Relaxed structures: Fm-3m TiN(100) on P-3m1 Ba3MgNb2O9(01-11)

6 cells of TiN(100) on 1 of Ba3MgNb2O9(01-11), with [01-1] along [2-1-10]; the film is strained by −3.6% and −3.7% in the plane and +1.4% along its normal. The learned potential PET-MAD placed the film on the substrate, for up to three pairs of terminations. DFT then relaxed up to 6 Å on each side of the interface, with the rest of the substrate held and the rest of the film rigid, and the same atoms of each slab alone.

The interface (15 Ba, 5 Mg, 36 N, 10 Nb, 45 O and 36 Ti atoms), relaxed in r2SCAN+rVV10:
147
Lattice="5.7618 0 0 2.8809 8.655 0 0 0 44.8" pbc="T T F"
O 5.761 8.629 6.715
Ba 2.885 2.678 6.891
O 5.761 2.832 6.851
O 2.881 5.715 6.861
Ba 5.766 5.959 6.883
Ba 2.886 8.606 6.92
O 1.397 1.469 8.841
O 4.365 1.47 8.841
Nb 5.764 2.818 8.777
O 4.331 4.281 8.829
O 7.187 4.285 8.828
Nb 2.883 5.786 8.837
O 4.286 7.128 8.83
O 7.24 7.128 8.831
Mg 5.763 8.635 8.813
O 2.881 5.702 10.808
Ba 2.884 2.869 10.909
O 5.762 2.853 10.892
Ba 5.764 5.744 10.9
Ba 2.882 8.611 10.891
O 5.761 8.639 10.957
O 1.441 1.414 12.928
O 4.321 1.414 12.928
O 4.36 4.245 12.917
O 7.163 4.245 12.917
Mg 2.881 5.741 12.928
O 4.36 7.238 12.939
O 7.163 7.238 12.939
Nb 5.762 8.554 12.877
Nb 5.762 2.929 12.979
O 5.762 2.845 14.901
Ba 2.881 2.86 14.966
Ba 5.762 5.746 14.967
O 2.881 5.761 15.033
Ba 2.881 8.63 14.967
O 5.762 8.63 14.967
O 1.48 1.368 16.995
O 4.282 1.368 16.995
Mg 5.762 2.865 17.005
O 1.479 4.361 17.016
O 4.282 4.361 17.016
Nb 2.881 5.677 16.954
O 4.321 7.192 17.005
O 7.202 7.192 17.005
Nb 2.881 0.052 17.056
Ba 2.881 2.869 19.044
O 2.881 5.754 19.044
Ba 5.762 5.754 19.044
Ba 2.881 8.638 19.043
O 5.762 8.623 18.978
O 5.762 2.884 19.11
Nb 5.762 2.807 21.044
O 1.401 1.485 21.113
O 4.361 1.485 21.113
O 1.446 4.317 21.073
O 4.315 4.317 21.073
Nb 2.881 5.825 21.106
O 4.277 7.143 21.062
O 7.246 7.142 21.061
Mg 5.762 8.633 21.089
O 2.88 5.749 23.041
Ba 2.882 2.884 23.126
O 5.762 2.93 23.113
Ba 2.879 8.633 23.114
Ba 5.761 5.758 23.167
O 5.765 8.581 23.177
Mg 2.88 5.766 25.023
O 1.451 1.423 25.117
O 4.312 1.424 25.125
Nb 5.759 8.611 25.121
Nb 5.766 2.896 25.208
O 1.435 4.307 25.203
O 4.325 4.308 25.2
O 4.333 7.232 25.222
O 7.189 7.232 25.223
Ti 1.428 1.449 27.204
Ti 4.33 1.447 27.216
Ti 1.443 4.321 27.228
Ti 4.318 4.323 27.209
N 5.759 2.899 27.343
N 2.881 5.763 27.267
Ti 4.312 7.198 27.282
Ti 7.214 7.195 27.27
N 5.763 8.637 27.301
N 0.001 0 27.379
N 2.88 2.874 27.378
N 5.761 5.764 27.387
N 1.441 1.438 29.434
N 4.32 1.438 29.436
Ti 5.763 2.885 29.381
N 1.445 4.322 29.433
N 4.316 4.321 29.433
N 4.317 7.205 29.427
N 7.205 7.206 29.424
Ti 5.76 8.64 29.418
Ti 5.76 0.007 29.503
Ti 2.881 2.873 29.509
Ti 2.881 5.767 29.459
Ti 5.762 5.757 29.498
Ti 1.44 1.437 31.605
Ti 4.321 1.438 31.599
N 2.881 2.88 31.636
N 5.761 2.876 31.592
Ti 1.439 4.317 31.584
Ti 4.322 4.319 31.595
N 2.881 5.762 31.622
N 5.761 5.764 31.633
Ti 4.322 7.209 31.564
Ti 7.2 7.208 31.574
N 2.88 8.648 31.634
N 5.761 8.653 31.604
N 1.44 1.435 33.742
N 4.321 1.435 33.742
N 1.44 4.32 33.742
N 4.321 4.32 33.742
N 4.321 7.205 33.742
N 7.202 7.205 33.742
Ti 2.88 2.879 33.772
Ti 5.761 2.879 33.772
Ti 2.88 5.764 33.772
Ti 5.761 5.764 33.772
Ti 2.88 8.649 33.772
Ti 5.761 8.649 33.772
Ti 1.437 1.435 35.875
Ti 4.318 1.435 35.875
N 2.879 2.877 35.896
N 5.76 2.877 35.896
Ti 4.318 4.32 35.875
Ti 7.199 4.32 35.875
N 2.879 5.762 35.896
N 5.76 5.762 35.896
Ti 4.318 7.205 35.875
Ti 7.199 7.205 35.875
N 2.879 8.647 35.896
N 5.76 8.647 35.896
Ti 2.88 2.877 37.913
Ti 5.761 2.877 37.913
Ti 2.88 5.762 37.913
Ti 5.761 5.762 37.913
Ti 2.88 8.647 37.913
Ti 5.761 8.647 37.913
N 1.439 1.436 38.138
N 4.32 1.436 38.138
N 1.439 4.321 38.138
N 4.32 4.321 38.138
N 4.32 7.206 38.138
N 7.201 7.206 38.138

The strained slab of Fm-3m TiN(100) alone (36 N and 36 Ti atoms), relaxed in r2SCAN+rVV10:
72
Lattice="5.7618 0 0 2.8809 8.655 0 0 0 24" pbc="T T F"
N 2.882 2.869 6.576
N 5.763 2.869 6.575
N 2.882 5.754 6.575
N 5.763 5.754 6.576
N 2.882 8.639 6.576
N 5.763 8.639 6.576
Ti 1.442 1.427 6.782
Ti 4.323 1.427 6.782
Ti 1.442 4.311 6.782
Ti 4.323 4.311 6.782
Ti 4.323 7.196 6.782
Ti 7.204 7.196 6.782
N 1.442 1.427 8.771
N 4.323 1.427 8.771
Ti 2.882 2.869 8.841
Ti 5.763 2.869 8.841
N 1.442 4.311 8.771
N 4.323 4.311 8.771
Ti 2.882 5.754 8.841
Ti 5.763 5.754 8.841
N 4.323 7.196 8.771
N 7.204 7.196 8.771
Ti 2.882 8.639 8.841
Ti 5.763 8.639 8.841
Ti 1.442 1.426 10.883
Ti 4.323 1.426 10.883
Ti 1.442 4.311 10.883
Ti 4.323 4.311 10.883
Ti 4.323 7.196 10.883
Ti 7.204 7.196 10.883
N 2.882 2.869 10.969
N 5.763 2.869 10.969
N 2.882 5.754 10.969
N 5.763 5.754 10.969
N 2.882 8.639 10.969
N 5.763 8.639 10.969
N 1.443 1.426 13.059
N 4.324 1.426 13.059
Ti 2.882 2.869 13.088
Ti 5.763 2.869 13.088
N 1.443 4.311 13.059
N 4.324 4.311 13.059
Ti 2.882 5.755 13.088
Ti 5.763 5.755 13.088
N 4.324 7.196 13.059
N 7.205 7.196 13.059
Ti 2.882 8.639 13.088
Ti 5.763 8.639 13.088
Ti 1.439 1.425 15.192
Ti 4.32 1.425 15.192
N 2.881 2.868 15.213
N 5.762 2.868 15.213
Ti 1.439 4.31 15.192
Ti 4.32 4.31 15.192
N 2.881 5.753 15.213
N 5.762 5.753 15.213
Ti 4.32 7.195 15.192
Ti 7.201 7.195 15.192
N 2.881 8.637 15.213
N 5.762 8.637 15.213
Ti 2.882 2.868 17.23
Ti 5.763 2.868 17.23
Ti 2.882 5.753 17.23
Ti 5.763 5.753 17.23
Ti 2.882 8.638 17.23
Ti 5.763 8.638 17.23
N 1.442 1.427 17.455
N 4.323 1.427 17.455
N 1.442 4.312 17.455
N 4.323 4.312 17.455
N 4.323 7.197 17.455
N 7.204 7.197 17.455

The interface (15 Ba, 5 Mg, 36 N, 10 Nb, 45 O and 36 Ti atoms), relaxed in r2SCAN+rVV10:
147
Lattice="5.7618 0 0 2.8809 8.655 0 0 0 46.08" pbc="T T F"
O 1.377 1.495 7.125
O 4.388 1.495 7.125
O 1.434 4.282 7.116
O 4.33 4.282 7.124
O 4.263 7.087 7.131
O 7.263 7.085 7.133
Mg 5.763 8.623 7.135
Nb 5.764 2.79 7.227
Nb 2.883 5.791 7.245
Ba 2.883 2.836 9.072
O 5.764 2.853 9.135
O 2.881 5.711 9.114
Ba 5.764 5.759 9.058
Ba 2.881 8.603 9.06
O 5.763 8.642 9.215
Nb 5.761 8.548 11.132
O 1.435 1.417 11.197
O 4.33 1.419 11.195
O 4.365 4.232 11.189
O 7.159 4.232 11.188
Mg 2.88 5.739 11.202
O 4.363 7.24 11.212
O 7.16 7.24 11.214
Nb 5.761 2.922 11.282
O 5.762 2.845 13.173
Ba 2.881 2.86 13.238
Ba 5.762 5.746 13.24
Ba 2.881 8.63 13.239
O 5.762 8.63 13.239
O 2.881 5.761 13.305
Nb 2.881 5.677 15.226
Nb 2.881 0.052 15.329
O 1.48 1.368 15.267
O 4.282 1.368 15.267
Mg 5.762 2.865 15.278
O 1.479 4.361 15.288
O 4.282 4.361 15.288
O 4.321 7.192 15.278
O 7.202 7.192 15.278
Ba 2.881 2.869 17.317
O 2.881 5.754 17.316
Ba 5.762 5.754 17.316
Ba 2.881 8.638 17.316
O 5.762 8.623 17.25
O 5.762 2.884 17.382
Nb 5.762 2.8 19.304
O 4.282 7.146 19.344
O 7.241 7.146 19.344
O 1.401 1.484 19.365
O 4.36 1.484 19.365
O 1.44 4.315 19.355
O 4.321 4.315 19.355
Nb 2.881 5.83 19.406
Mg 5.762 8.643 19.355
O 2.88 5.739 21.33
Ba 2.88 2.86 21.372
O 5.761 2.898 21.4
Ba 5.761 5.777 21.38
Ba 2.88 8.64 21.379
O 5.761 8.646 21.472
O 1.428 1.44 23.416
O 4.331 1.44 23.414
Mg 2.879 5.749 23.41
Nb 5.76 8.582 23.434
Nb 5.761 2.933 23.488
O 4.349 4.279 23.469
O 7.171 4.278 23.47
O 4.344 7.232 23.479
O 7.177 7.232 23.478
Ba 5.76 5.78 25.328
Ba 2.88 8.64 25.348
O 2.881 0.052 25.41
Ba 2.879 2.847 25.355
O 5.758 2.83 25.411
O 2.878 5.755 25.779
Ti 2.877 5.756 27.614
N 1.435 1.432 28.049
N 4.318 1.432 28.059
N 1.449 4.336 28.075
N 4.3 4.336 28.085
N 4.304 7.179 28.072
N 7.215 7.179 28.082
Ti 2.876 0.016 28.21
Ti 5.758 2.848 28.228
Ti 2.876 2.893 28.395
Ti 5.758 5.757 28.386
Ti 2.877 8.624 28.391
Ti 1.437 1.429 30.334
Ti 4.316 1.429 30.344
N 2.877 2.88 30.334
N 5.758 2.882 30.267
Ti 4.303 4.341 30.348
N 2.876 5.758 30.338
N 5.757 5.758 30.329
Ti 7.211 7.176 30.344
N 2.876 8.636 30.331
N 5.757 8.633 30.261
Ti 1.453 4.341 30.358
Ti 4.3 7.177 30.355
Ti 2.876 2.873 32.404
Ti 5.757 2.873 32.394
Ti 5.757 5.758 32.395
Ti 2.877 8.642 32.402
Ti 5.758 8.642 32.394
N 1.436 1.43 32.485
N 4.317 1.43 32.486
N 1.437 4.315 32.488
N 4.316 4.314 32.491
Ti 2.876 5.758 32.478
N 4.316 7.201 32.487
N 7.198 7.201 32.489
Ti 1.436 1.431 34.617
Ti 4.317 1.431 34.617
N 2.877 2.872 34.588
N 5.758 2.872 34.588
Ti 4.317 4.316 34.617
Ti 7.198 4.316 34.617
N 2.877 5.757 34.588
N 5.758 5.757 34.588
Ti 4.317 7.201 34.617
Ti 7.198 7.201 34.617
N 2.877 8.642 34.588
N 5.758 8.642 34.588
N 1.435 1.429 36.742
N 4.316 1.429 36.742
Ti 2.874 2.872 36.721
Ti 5.755 2.872 36.721
N 4.316 4.314 36.742
N 7.197 4.314 36.742
Ti 2.874 5.756 36.721
Ti 5.755 5.756 36.721
N 4.316 7.199 36.742
N 7.197 7.199 36.742
Ti 5.755 8.642 36.721
Ti 8.636 8.642 36.721
Ti 1.435 1.429 38.759
Ti 4.316 1.429 38.759
Ti 1.435 4.314 38.759
Ti 4.316 4.314 38.759
Ti 4.316 7.199 38.759
Ti 7.197 7.199 38.759
N 2.876 2.873 38.983
N 5.757 2.873 38.983
N 2.876 5.758 38.983
N 5.757 5.758 38.983
N 5.757 8.643 38.983
N 8.638 8.643 38.983

The slab of P-3m1 Ba3MgNb2O9(01-11) alone (15 Ba, 5 Mg, 10 Nb and 45 O atoms), relaxed in r2SCAN+rVV10:
75
Lattice="5.7618 0 0 2.8809 8.655 0 0 0 32" pbc="T T F"
O 1.377 1.495 6.784
O 4.388 1.495 6.784
O 1.434 4.282 6.775
O 4.33 4.282 6.782
O 4.263 7.087 6.789
O 7.263 7.085 6.792
Mg 5.763 8.623 6.794
Nb 5.764 2.79 6.885
Nb 2.883 5.791 6.904
Ba 2.883 2.836 8.73
Ba 5.764 5.759 8.717
Ba 2.881 8.603 8.718
O 5.764 2.853 8.793
O 2.881 5.711 8.772
O 5.763 8.642 8.874
O 4.365 4.232 10.848
O 7.159 4.232 10.847
Nb 5.761 8.548 10.79
O 1.435 1.417 10.856
O 4.33 1.419 10.854
Nb 5.761 2.922 10.941
Mg 2.88 5.739 10.861
O 4.363 7.24 10.871
O 7.16 7.24 10.873
O 5.762 2.845 12.832
Ba 2.881 2.86 12.897
Ba 5.762 5.746 12.898
Ba 2.881 8.63 12.898
O 5.762 8.63 12.898
O 2.881 5.761 12.964
O 1.48 1.368 14.926
O 4.282 1.368 14.926
Mg 5.762 2.865 14.936
O 1.479 4.361 14.947
O 4.282 4.361 14.947
Nb 2.881 5.677 14.885
O 4.321 7.192 14.936
O 7.202 7.192 14.936
Nb 2.881 0.052 14.987
O 5.762 8.623 16.909
Ba 2.881 2.869 16.975
O 5.762 2.884 17.041
O 2.881 5.754 16.975
Ba 5.762 5.754 16.975
Ba 2.881 8.638 16.974
O 1.401 1.484 19.024
O 4.36 1.484 19.024
Nb 5.762 2.8 18.962
O 1.44 4.315 19.013
O 4.321 4.315 19.013
O 4.282 7.146 19.003
O 7.241 7.146 19.003
Mg 5.762 8.643 19.013
Nb 2.881 5.83 19.064
Ba 2.881 2.865 21.029
O 2.881 5.741 20.985
Ba 5.761 5.776 21.047
Ba 2.881 8.639 21.035
O 2.881 0.029 21.135
O 5.762 2.874 21.053
O 1.426 1.445 23.113
O 4.334 1.445 23.113
O 4.363 4.258 23.092
O 7.16 4.259 23.093
Mg 2.881 5.751 23.13
O 4.357 7.256 23.105
O 7.167 7.256 23.105
Nb 5.762 8.6 23.103
Nb 5.762 2.918 23.162
Ba 2.881 3.045 25.046
Ba 5.761 5.782 25.018
Ba 2.881 8.453 25.043
O 2.88 0.017 25.078
O 5.761 2.891 25.088
O 2.882 5.748 25.226
